Relaxed surfaces of YBi15O24 (Pm)

Miller indices refer to the conventional cell with roughly a = 7.9 Å, b = 7.8 Å, c = 11.4 Å, beta = 90.9°. A slab's termination, or an adsorbate's site, needn't be the most stable one. Unless it was free, the lattice is the bulk crystal's, which may come from another functional.

A (310) slab (75 Bi, 120 O and 5 Y atoms), relaxed in r2SCAN with the first 68 atoms held:
200
Lattice="11.3099 0 0 0.1545 24.3404 0 0 0 27.0149" pbc="T T F"
Bi 2.679 1.267 11.616
Bi 2.735 13.444 11.606
Bi 11.216 19.532 11.643
Bi 8.369 1.209 11.726
Bi 5.593 7.344 11.695
O 4.186 8.985 11.715
O 9.998 8.994 11.652
Bi 5.525 19.522 11.672
O 1.329 21.147 11.676
O 6.934 21.17 11.664
Bi 8.407 13.406 11.768
Y 11.354 7.264 11.931
O 1.278 9.28 12.606
O 7.074 9.441 12.687
Bi 11.107 11.051 12.723
O 4.157 21.603 12.711
O 9.755 21.56 12.742
Bi 5.587 11.024 12.802
Bi 5.653 23.193 12.804
Bi 2.679 4.936 12.867
Bi 2.735 17.107 12.855
Bi 11.189 23.145 12.945
Bi 8.369 4.914 12.989
Bi 8.407 17.037 13.006
O 6.78 1.151 13.138
O 9.998 13.333 13.131
O 1.175 1.162 13.161
O 4.186 13.301 13.187
O 0.784 18.917 13.449
O 1.808 6.741 13.465
O 4.623 6.74 13.468
O 7.456 6.723 13.518
O 3.588 18.905 13.483
O 6.432 18.912 13.461
O 10.228 6.685 13.628
O 9.254 18.861 13.613
O 4.002 0.169 13.702
O 7.074 12.347 13.678
O 1.278 12.524 13.712
O 9.601 0.184 13.753
Bi 5.37 2.451 14.15
Bi 11.062 2.46 14.121
O 6.78 4.098 14.142
Bi 2.679 8.535 14.094
O 9.998 16.263 14.13
Bi 2.735 20.712 14.084
O 1.175 4.075 14.154
Bi 8.369 8.478 14.204
Bi 5.593 14.613 14.173
O 4.186 16.254 14.193
Bi 8.407 20.675 14.246
Y 11.354 14.533 14.409
O 1.278 16.549 15.084
O 4.002 4.531 15.189
O 9.601 4.488 15.22
O 7.074 16.71 15.165
Bi 11.107 18.319 15.201
Bi 2.58 0.035 15.333
Bi 5.499 6.121 15.282
Bi 2.679 12.205 15.345
Bi 5.587 18.292 15.28
Bi 11.035 6.073 15.423
Bi 8.369 12.183 15.467
Bi 8.407 24.306 15.484
O 1.175 8.431 15.639
O 6.78 8.42 15.616
O 9.998 20.602 15.609
O 4.186 20.57 15.665
Bi 10.442 9.337 7.539
Bi 0.722 21.801 7.519
Bi 5.072 8.963 7.691
Bi 6.171 21.15 7.677
Bi 8.326 2.602 8.19
Bi 2.6 2.72 8.166
Bi 3.023 14.695 8.224
Bi 8.641 14.899 8.232
O 1.864 23.297 8.435
O 6.791 4.223 8.52
O 9.313 10.782 8.48
O 1.163 4.401 8.567
O 9.461 4.37 8.629
O 6.466 10.161 8.633
O 0.689 10.282 8.586
O 3.74 10.278 8.584
O 4.503 16.402 8.555
O 10.14 16.545 8.56
O 4.765 22.33 8.65
O 7.491 22.434 8.621
O 3.837 4.4 8.679
O 1.825 16.348 8.729
O 7.422 16.587 8.681
O 10.528 22.61 8.659
O 9.657 8.073 8.926
O 1.589 20.547 8.889
O 6.42 19.592 8.974
O 4.33 1.829 9.141
O 4.804 7.472 9.063
O 6.804 14.015 9.073
O 9.999 1.781 9.209
Bi 5.441 12.029 9.235
Bi 11.141 12.18 9.265
O 1.585 13.604 9.322
Bi 2.964 18.02 9.337
Bi 5.842 24.194 9.258
Bi 8.305 5.98 9.443
Bi 2.894 6.141 9.38
Y 0.049 0.083 9.522
Bi 8.3 18.336 9.457
O 1.514 1.975 9.874
O 7.219 2.01 9.966
Bi 5.541 3.619 10.063
Bi 11.135 3.956 10.099
O 4.108 14.218 10.069
O 9.546 14.351 10.085
Bi 5.782 15.784 10.088
Bi 11.228 16.086 10.243
Bi 2.739 21.998 10.211
Bi 8.495 9.71 10.317
Bi 2.622 9.839 10.406
Bi 8.61 22.009 10.468
O 1.236 18.042 10.729
O 9.952 5.855 10.808
O 3.633 11.627 10.994
O 7.562 23.801 11.006
O 4.108 5.819 11.051
O 9.382 11.645 11.09
O 0.879 11.655 11.062
O 6.452 11.795 11.058
O 3.978 17.27 11.104
O 7.029 18.016 11.057
O 1.824 23.845 11.12
O 4.771 24.006 11.071
O 7.195 5.086 11.154
O 1.384 5.47 11.15
O 9.695 17.334 11.203
O 10.267 23.863 11.229
O 0.699 1.638 15.849
O 6.437 1.793 15.907
O 4.561 13.878 15.874
O 3.612 1.813 16.049
O 9.224 1.741 16.142
O 10.136 13.884 16.09
O 1.652 13.966 16.064
O 7.401 13.97 16.062
O 7.164 19.682 16.097
O 1.345 19.937 16.133
O 9.524 7.453 16.204
O 4.055 7.629 16.193
Bi 8.024 3.513 16.636
Bi 2.543 3.724 16.649
Bi 8.512 15.74 16.581
Bi 2.667 15.901 16.634
Bi 5.316 9.596 16.697
Bi 5.652 21.958 16.809
Bi 10.789 9.797 16.93
O 6.999 11.335 16.923
O 1.248 11.367 16.876
O 9.716 23.402 17.004
O 4.075 23.661 16.973
Y 11.24 21.573 17.104
O 1.26 23.492 17.379
Bi 2.29 7.623 17.473
Bi 2.9 19.629 17.53
Bi 10.92 1.3 17.611
Bi 5.161 1.366 17.644
O 6.987 23.781 17.608
O 3.832 12.059 17.745
Bi 5.469 13.517 17.725
Bi 8.213 7.236 17.81
Bi 11.32 13.54 17.804
O 9.695 11.568 17.858
O 1.505 17.615 17.855
O 5.925 3.554 17.998
O 3.417 5.401 18.033
Bi 8.04 19.403 17.958
O 0.451 3.243 18.202
O 3.431 9.267 18.199
O 4.654 15.473 18.318
O 10.476 15.542 18.31
O 6.168 18.276 18.309
O 4.296 21.412 18.322
O 9.131 9.016 18.442
O 6.4 9.135 18.402
O 0.764 9.235 18.443
O 8.93 2.946 18.545
O 1.786 14.96 18.549
O 7.476 15.493 18.453
O 7.095 21.206 18.472
O 3.407 2.695 18.588
O 1.692 21.058 18.588
O 9.745 21.083 18.577
O 9.697 6.025 18.712
Bi 2.29 10.929 18.734
Bi 2.787 22.898 18.727
Bi 7.906 10.712 18.795
Bi 8.514 22.826 18.804
Y 10.323 4.205 19.335
Bi 4.52 4.278 19.326
Bi 0.674 16.499 19.356
Bi 6.027 16.558 19.427

A (001) slab with H added as an adsorbate (15 Bi, 1 H, 24 O and 1 Y atoms, net moment 0.3 μB), relaxed in r2SCAN with the first 28 atoms held:
41
Lattice="7.6795 0 0 0 7.8557 0 0 0 26.6462" pbc="T T F"
Bi 1.815 5.721 6.547
Bi 5.864 5.721 6.547
O 3.84 5.878 6.946
O 1.644 4.034 7.666
O 6.035 4.034 7.666
O 1.56 6.884 8.169
O 6.12 6.884 8.169
O 0 1.757 8.26
Bi 0 3.581 9.047
Bi 3.84 3.607 9.164
Bi 3.84 7.42 9.175
Y 0 0.043 9.381
O 3.84 5.532 10.083
O 2.301 3.124 10.581
O 5.378 3.124 10.581
O 2.126 7.834 10.622
O 5.553 7.834 10.622
O 0 1.6 11.184
Bi 1.935 5.515 12.034
Bi 5.744 5.515 12.034
Bi 1.901 1.598 12.055
Bi 5.778 1.598 12.055
O 3.84 5.513 12.887
O 1.535 3.901 13.424
O 6.144 3.901 13.424
O 1.56 7.028 13.515
O 6.12 7.028 13.515
O 0 1.548 13.999
Bi 3.833 3.493 14.651
Bi 3.834 7.494 14.669
Bi 7.668 3.462 14.911
Bi 7.669 7.517 14.965
O 3.789 5.492 15.582
O 5.396 0.07 16.14
O 5.404 3.055 16.093
O 2.317 0.042 16.194
O 2.314 3.084 16.156
H 3.38 5.489 16.458
O 0.012 1.57 17.14
Bi 2.099 1.577 17.548
Bi 5.596 1.582 17.516

A (001) slab with H added as an adsorbate (15 Bi, 1 H, 24 O and 1 Y atoms, net moment 0.1 μB), relaxed in r2SCAN with the first 28 atoms held:
41
Lattice="7.6795 0 0 0 7.8557 0 0 0 26.6462" pbc="T T F"
Bi 2.026 1.58 6.567
Bi 5.654 1.58 6.567
O 0 1.584 6.951
O 2.247 0.074 7.904
O 5.432 0.074 7.904
O 2.247 3.042 7.958
O 5.433 3.042 7.958
O 3.84 5.488 8.392
Bi 0 7.499 9.203
Bi 0 3.477 9.256
Bi 3.84 3.675 9.336
Bi 3.84 7.312 9.314
O 0 1.548 10.147
O 1.56 7.028 10.631
O 6.12 7.028 10.631
O 1.535 3.901 10.722
O 6.144 3.901 10.722
O 3.84 5.513 11.259
Bi 1.901 1.598 12.091
Bi 5.778 1.598 12.091
Bi 1.935 5.515 12.112
Bi 5.744 5.515 12.112
O 0 1.6 12.962
O 2.126 7.834 13.524
O 5.553 7.834 13.524
O 2.301 3.124 13.565
O 5.378 3.124 13.565
O 3.84 5.532 14.063
Y 0.002 7.791 14.644
Bi 0.009 3.685 14.818
Bi 3.855 3.627 15.005
Bi 3.85 7.386 15.022
O 0.096 1.78 15.803
O 1.484 6.886 15.964
O 6.137 6.963 15.975
O 6.098 4.054 16.239
O 1.519 3.967 16.362
H 0.621 1.998 16.582
O 3.825 5.769 17.042
Bi 5.922 5.66 17.523
Bi 1.739 5.641 17.554

A (001) slab with H added as an adsorbate (15 Bi, 1 H, 24 O and 1 Y atoms, net moment 0.1 μB), relaxed in r2SCAN with the first 28 atoms held:
41
Lattice="7.6795 0 0 0 7.8557 0 0 0 26.6462" pbc="T T F"
Bi 2.026 1.58 6.567
Bi 5.654 1.58 6.567
O 0 1.584 6.951
O 2.247 0.074 7.904
O 5.432 0.074 7.904
O 2.247 3.042 7.958
O 5.433 3.042 7.958
O 3.84 5.488 8.392
Bi 0 7.499 9.203
Bi 0 3.477 9.256
Bi 3.84 3.675 9.336
Bi 3.84 7.312 9.314
O 0 1.548 10.147
O 1.56 7.028 10.631
O 6.12 7.028 10.631
O 1.535 3.901 10.722
O 6.144 3.901 10.722
O 3.84 5.513 11.259
Bi 1.901 1.598 12.091
Bi 5.778 1.598 12.091
Bi 1.935 5.515 12.112
Bi 5.744 5.515 12.112
O 0 1.6 12.962
O 2.126 7.834 13.524
O 5.553 7.834 13.524
O 2.301 3.124 13.565
O 5.378 3.124 13.565
O 3.84 5.532 14.063
Y 7.664 0.013 14.747
Bi 7.554 3.508 14.782
Bi 3.847 3.633 15.002
Bi 3.853 7.401 14.991
O 0.089 1.797 15.826
O 1.464 6.712 15.901
O 6.067 6.953 16.001
O 5.989 4.034 16.201
O 1.436 3.95 16.614
H 1.152 3.121 17.037
O 3.763 5.734 17.167
Bi 5.884 5.616 17.523
Bi 1.703 5.812 17.677

A (001) slab with H added as an adsorbate (15 Bi, 1 H, 24 O and 1 Y atoms, net moment 1 μB), relaxed in r2SCAN with the first 28 atoms held:
41
Lattice="7.6795 0 0 0 7.8557 0 0 0 26.6462" pbc="T T F"
Bi 1.815 5.721 6.547
Bi 5.864 5.721 6.547
O 3.84 5.878 6.946
O 1.644 4.034 7.666
O 6.035 4.034 7.666
O 1.56 6.884 8.169
O 6.12 6.884 8.169
O 0 1.757 8.26
Bi 0 3.581 9.047
Bi 3.84 3.607 9.164
Bi 3.84 7.42 9.175
Y 0 0.043 9.381
O 3.84 5.532 10.083
O 2.301 3.124 10.581
O 5.378 3.124 10.581
O 2.126 7.834 10.622
O 5.553 7.834 10.622
O 0 1.6 11.184
Bi 1.935 5.515 12.034
Bi 5.744 5.515 12.034
Bi 1.901 1.598 12.055
Bi 5.778 1.598 12.055
O 3.84 5.513 12.887
O 1.535 3.901 13.424
O 6.144 3.901 13.424
O 1.56 7.028 13.515
O 6.12 7.028 13.515
O 0 1.548 13.999
Bi 3.723 7.273 14.662
Bi 3.782 3.643 14.825
Bi 7.654 3.453 14.921
Bi 0.016 7.539 15.019
O 3.806 5.51 15.713
O 2.185 0.056 16.103
O 5.398 2.993 16.16
O 2.202 3.067 16.207
O 5.295 7.709 16.511
O 7.572 1.407 16.851
H 5.007 6.91 16.98
Bi 1.998 1.518 17.539
Bi 5.605 1.703 17.725

A (001) slab (15 Bi, 24 O and 1 Y atoms), relaxed in HSE06+D4 with the first 28 atoms held:
40
Lattice="7.6795 0 0 0 7.8557 0 0 0 26.6462" pbc="T T F"
Bi 2.026 1.58 6.567
Bi 5.654 1.58 6.567
O 0 1.584 6.951
O 2.247 0.074 7.904
O 5.432 0.074 7.904
O 2.247 3.042 7.958
O 5.433 3.042 7.958
O 3.84 5.488 8.392
Bi 0 7.499 9.203
Bi 0 3.477 9.256
Bi 3.84 3.675 9.336
Bi 3.84 7.312 9.314
O 0 1.548 10.147
O 1.56 7.028 10.631
O 6.12 7.028 10.631
O 1.535 3.901 10.722
O 6.144 3.901 10.722
O 3.84 5.513 11.259
Bi 1.901 1.598 12.091
Bi 5.778 1.598 12.091
Bi 1.935 5.515 12.112
Bi 5.744 5.515 12.112
O 0 1.6 12.962
O 2.126 7.834 13.524
O 5.553 7.834 13.524
O 2.301 3.124 13.565
O 5.378 3.124 13.565
O 3.84 5.532 14.063
Y 0 0.067 14.769
Bi 3.84 7.417 14.943
Bi 3.84 3.611 14.956
Bi 0 3.594 15.064
O 0 1.788 15.859
O 1.558 6.913 15.965
O 6.122 6.913 15.965
O 1.638 4.073 16.418
O 6.041 4.073 16.418
O 3.84 5.893 17.179
Bi 1.822 5.732 17.552
Bi 5.858 5.732 17.552

A (001) slab with H added as an adsorbate (15 Bi, 1 H, 24 O and 1 Y atoms), relaxed in HSE06+D4 with the first 28 atoms held:
41
Lattice="7.6795 0 0 0 7.8557 0 0 0 26.6462" pbc="T T F"
Bi 2.026 1.58 6.567
Bi 5.654 1.58 6.567
O 0 1.584 6.951
O 2.247 0.074 7.904
O 5.432 0.074 7.904
O 2.247 3.042 7.958
O 5.433 3.042 7.958
O 3.84 5.488 8.392
Bi 0 7.499 9.203
Bi 0 3.477 9.256
Bi 3.84 3.675 9.336
Bi 3.84 7.312 9.314
O 0 1.548 10.147
O 1.56 7.028 10.631
O 6.12 7.028 10.631
O 1.535 3.901 10.722
O 6.144 3.901 10.722
O 3.84 5.513 11.259
Bi 1.901 1.598 12.091
Bi 5.778 1.598 12.091
Bi 1.935 5.515 12.112
Bi 5.744 5.515 12.112
O 0 1.6 12.962
O 2.126 7.834 13.524
O 5.553 7.834 13.524
O 2.301 3.124 13.565
O 5.378 3.124 13.565
O 3.84 5.532 14.063
Y 7.678 7.808 14.638
Bi 0.009 3.7 14.804
Bi 3.856 3.633 14.982
Bi 3.851 7.369 15.027
O 0.083 1.803 15.771
O 1.481 6.92 15.939
O 6.136 6.995 15.952
O 6.095 4.079 16.184
O 1.521 3.997 16.305
H 0.606 2.005 16.553
O 3.824 5.802 17.006
Bi 1.729 5.659 17.505
Bi 5.929 5.672 17.475

A (001) slab (15 Bi, 24 O and 1 Y atoms), relaxed in RPBE with the first 19 atoms held:
40
Lattice="8.0126 0 0 0 8.348 0 0 0 27.1197" pbc="T T F"
Y 0 8.34 10.45
O 4.006 5.837 11.58
O 2.379 3.254 11.87
O 5.634 3.254 11.87
O 2.256 8.345 11.862
O 5.757 8.345 11.862
O 0 1.502 12.356
Bi 1.937 1.6 13.23
Bi 6.076 1.6 13.23
Bi 2.081 5.978 13.764
Bi 5.932 5.978 13.764
O 4.006 6.048 14.628
O 1.591 7.749 14.921
O 6.422 7.749 14.921
O 1.617 4.523 15.261
O 6.396 4.523 15.261
O 0 1.868 15.393
Bi 0 8.27 16.28
Bi 4.006 3.955 16.651
Bi 1.958 6.033 7.752
Bi 6.055 6.033 7.752
O 4.006 6.143 8.273
O 1.67 4.208 8.68
O 6.342 4.208 8.68
O 0 1.709 9.292
O 1.592 7.179 9.418
O 6.42 7.179 9.418
Bi 0 3.626 9.985
Bi 4.006 7.686 10.525
Bi 4.006 3.891 10.623
Bi 0 3.729 16.482
Bi 4.006 7.628 16.971
O 2.372 3.039 17.829
O 5.64 3.039 17.829
O 4.006 5.707 17.799
O 2.339 8.311 18.208
O 5.673 8.311 18.208
O 0 1.717 18.91
Bi 2.047 1.672 19.346
Bi 5.966 1.672 19.346

A (001) slab (15 Bi, 24 O and 1 Y atoms), relaxed in RPBE with the first 28 atoms held:
40
Lattice="8.0126 0 0 0 8.348 0 0 0 27.1197" pbc="T T F"
Bi 1.958 6.033 6.502
Bi 6.055 6.033 6.502
O 4.006 6.143 7.023
O 1.67 4.208 7.43
O 6.342 4.208 7.43
O 0 1.709 8.042
O 1.592 7.179 8.168
O 6.42 7.179 8.168
Bi 0 3.626 8.735
Y 0 8.34 9.2
Bi 4.006 7.686 9.275
Bi 4.006 3.891 9.373
O 4.006 5.837 10.33
O 2.379 3.254 10.62
O 5.634 3.254 10.62
O 2.256 8.345 10.612
O 5.757 8.345 10.612
O 0 1.502 11.106
Bi 1.937 1.6 11.98
Bi 6.076 1.6 11.98
Bi 2.081 5.978 12.514
Bi 5.932 5.978 12.514
O 4.006 6.048 13.378
O 1.591 7.749 13.671
O 6.422 7.749 13.671
O 1.617 4.523 14.011
O 6.396 4.523 14.011
O 0 1.868 14.143
Bi 0 8.28 15.058
Bi 0 3.75 15.225
Bi 4.006 4.156 15.544
Bi 4.006 7.839 15.52
O 4.006 6.005 16.521
O 2.33 0.269 16.703
O 5.683 0.269 16.703
O 2.362 3.365 16.803
O 5.651 3.365 16.803
O 0 1.812 17.695
Bi 2.053 1.784 18.096
Bi 5.96 1.784 18.096

A (001) slab with H added as an adsorbate (15 Bi, 1 H, 24 O and 1 Y atoms, net moment 0.5 μB), relaxed in RPBE with the first 28 atoms held:
41
Lattice="8.0126 0 0 0 8.348 0 0 0 27.1197" pbc="T T F"
Bi 1.958 6.033 6.502
Bi 6.055 6.033 6.502
O 4.006 6.143 7.023
O 1.67 4.208 7.43
O 6.342 4.208 7.43
O 0 1.709 8.042
O 1.592 7.179 8.168
O 6.42 7.179 8.168
Bi 0 3.626 8.735
Y 0 8.34 9.2
Bi 4.006 7.686 9.275
Bi 4.006 3.891 9.373
O 4.006 5.837 10.33
O 2.379 3.254 10.62
O 5.634 3.254 10.62
O 2.256 8.345 10.612
O 5.757 8.345 10.612
O 0 1.502 11.106
Bi 1.937 1.6 11.98
Bi 6.076 1.6 11.98
Bi 2.081 5.978 12.514
Bi 5.932 5.978 12.514
O 4.006 6.048 13.378
O 1.591 7.749 13.671
O 6.422 7.749 13.671
O 1.617 4.523 14.011
O 6.396 4.523 14.011
O 0 1.868 14.143
Bi 0 8.283 15.066
Bi 0 3.745 15.231
Bi 4.005 3.906 15.324
Bi 4.005 8.151 15.269
O 4.013 6.024 16.154
O 2.373 0.261 16.632
O 5.631 0.258 16.641
O 2.404 3.391 16.73
O 5.602 3.395 16.737
H 4.103 6.034 17.125
O 8.009 1.813 17.746
Bi 2.112 1.793 18.045
Bi 5.895 1.794 18.05

A (001) slab with H added as an adsorbate (15 Bi, 1 H, 24 O and 1 Y atoms), relaxed in RPBE with the first 28 atoms held:
41
Lattice="8.0126 0 0 0 8.348 0 0 0 27.1197" pbc="T T F"
Bi 2.047 1.672 6.523
Bi 5.966 1.672 6.523
O 0 1.717 6.96
O 2.339 8.311 7.661
O 5.673 8.311 7.661
O 2.372 3.039 8.041
O 5.64 3.039 8.041
O 4.006 5.707 8.071
Bi 4.006 7.628 8.899
Bi 4.006 3.955 9.219
Bi 0 3.729 9.388
Bi 0 8.27 9.59
O 0 1.868 10.477
O 1.617 4.523 10.609
O 6.396 4.523 10.609
O 1.591 7.749 10.949
O 6.422 7.749 10.949
O 4.006 6.048 11.242
Bi 2.081 5.978 12.105
Bi 5.932 5.978 12.105
Bi 1.937 1.6 12.64
Bi 6.076 1.6 12.64
O 0 1.502 13.514
O 2.379 3.254 14
O 5.634 3.254 14
O 2.256 8.345 14.008
O 5.757 8.345 14.008
O 4.006 5.837 14.289
Bi 3.998 3.913 15.278
Y 0.009 8.257 15.269
Bi 3.989 7.647 15.415
Bi -0.001 3.826 15.5
O 7.94 1.813 16.429
O 6.521 7.225 16.427
O 1.604 7.313 16.43
O 1.64 4.274 16.826
O 6.456 4.182 16.956
H 7.424 1.984 17.236
O 4.037 6.108 17.54
Bi 1.869 5.995 18.02
Bi 6.193 5.97 18.052

A (001) slab with H added as an adsorbate (15 Bi, 1 H, 24 O and 1 Y atoms), relaxed in RPBE with the first 28 atoms held:
41
Lattice="8.0126 0 0 0 8.348 0 0 0 27.1197" pbc="T T F"
Bi 2.047 1.672 6.523
Bi 5.966 1.672 6.523
O 0 1.717 6.96
O 2.339 8.311 7.661
O 5.673 8.311 7.661
O 2.372 3.039 8.041
O 5.64 3.039 8.041
O 4.006 5.707 8.071
Bi 4.006 7.628 8.899
Bi 4.006 3.955 9.219
Bi 0 3.729 9.388
Bi 0 8.27 9.59
O 0 1.868 10.477
O 1.617 4.523 10.609
O 6.396 4.523 10.609
O 1.591 7.749 10.949
O 6.422 7.749 10.949
O 4.006 6.048 11.242
Bi 2.081 5.978 12.105
Bi 5.932 5.978 12.105
Bi 1.937 1.6 12.64
Bi 6.076 1.6 12.64
O 0 1.502 13.514
O 2.379 3.254 14
O 5.634 3.254 14
O 2.256 8.345 14.008
O 5.757 8.345 14.008
O 4.006 5.837 14.289
Bi 3.985 3.922 15.274
Y 7.931 8.316 15.346
Bi 4.037 7.645 15.42
Bi 7.775 3.565 15.531
O 1.404 7.055 16.361
O 6.29 7.218 16.387
O 7.921 1.752 16.462
O 6.189 4.187 16.864
O 1.462 4.136 17.203
O 3.863 6.168 17.698
H 1.296 3.401 17.822
Bi 6.073 5.948 18.03
Bi 1.72 6.155 18.164

A (001) slab with H added as an adsorbate (15 Bi, 1 H, 24 O and 1 Y atoms), relaxed in RPBE with the first 28 atoms held:
41
Lattice="8.0126 0 0 0 8.348 0 0 0 27.1197" pbc="T T F"
Bi 1.958 6.033 6.502
Bi 6.055 6.033 6.502
O 4.006 6.143 7.023
O 1.67 4.208 7.43
O 6.342 4.208 7.43
O 0 1.709 8.042
O 1.592 7.179 8.168
O 6.42 7.179 8.168
Bi 0 3.626 8.735
Y 0 8.34 9.2
Bi 4.006 7.686 9.275
Bi 4.006 3.891 9.373
O 4.006 5.837 10.33
O 2.379 3.254 10.62
O 5.634 3.254 10.62
O 2.256 8.345 10.612
O 5.757 8.345 10.612
O 0 1.502 11.106
Bi 1.937 1.6 11.98
Bi 6.076 1.6 11.98
Bi 2.081 5.978 12.514
Bi 5.932 5.978 12.514
O 4.006 6.048 13.378
O 1.591 7.749 13.671
O 6.422 7.749 13.671
O 1.617 4.523 14.011
O 6.396 4.523 14.011
O 0 1.868 14.143
Bi 0.026 8.264 15.02
Bi 7.962 3.726 15.218
Bi 3.987 4.015 15.341
Bi 4.055 7.719 15.738
O 5.748 3.031 16.411
O 4.047 5.761 16.505
O 2.181 8.319 16.74
O 5.481 0.02 17.232
O 0.038 1.73 17.888
Bi 5.869 1.862 18.137
H 2.754 2.976 18.223
Bi 1.63 0.628 18.631
O 3.066 2.239 18.786

A (001) slab with H added as an adsorbate (15 Bi, 1 H, 24 O and 1 Y atoms, net moment 1 μB), relaxed in RPBE with the first 28 atoms held:
41
Lattice="8.0126 0 0 0 8.348 0 0 0 27.1197" pbc="T T F"
Bi 1.958 6.033 6.502
Bi 6.055 6.033 6.502
O 4.006 6.143 7.023
O 1.67 4.208 7.43
O 6.342 4.208 7.43
O 0 1.709 8.042
O 1.592 7.179 8.168
O 6.42 7.179 8.168
Bi 0 3.626 8.735
Y 0 8.34 9.2
Bi 4.006 7.686 9.275
Bi 4.006 3.891 9.373
O 4.006 5.837 10.33
O 2.379 3.254 10.62
O 5.634 3.254 10.62
O 2.256 8.345 10.612
O 5.757 8.345 10.612
O 0 1.502 11.106
Bi 1.937 1.6 11.98
Bi 6.076 1.6 11.98
Bi 2.081 5.978 12.514
Bi 5.932 5.978 12.514
O 4.006 6.048 13.378
O 1.591 7.749 13.671
O 6.422 7.749 13.671
O 1.617 4.523 14.011
O 6.396 4.523 14.011
O 0 1.868 14.143
Bi 0.022 8.265 15.024
Bi 7.931 3.726 15.218
Bi 3.903 3.936 15.436
Bi 4.04 7.653 15.746
O 5.73 3.001 16.424
O 4.024 5.718 16.547
O 2.174 8.266 16.756
O 5.51 8.319 17.194
O 0.032 1.703 17.848
Bi 5.865 1.804 18.131
H 2.796 2.895 18.162
Bi 1.608 0.598 18.632
O 3.059 2.189 18.79
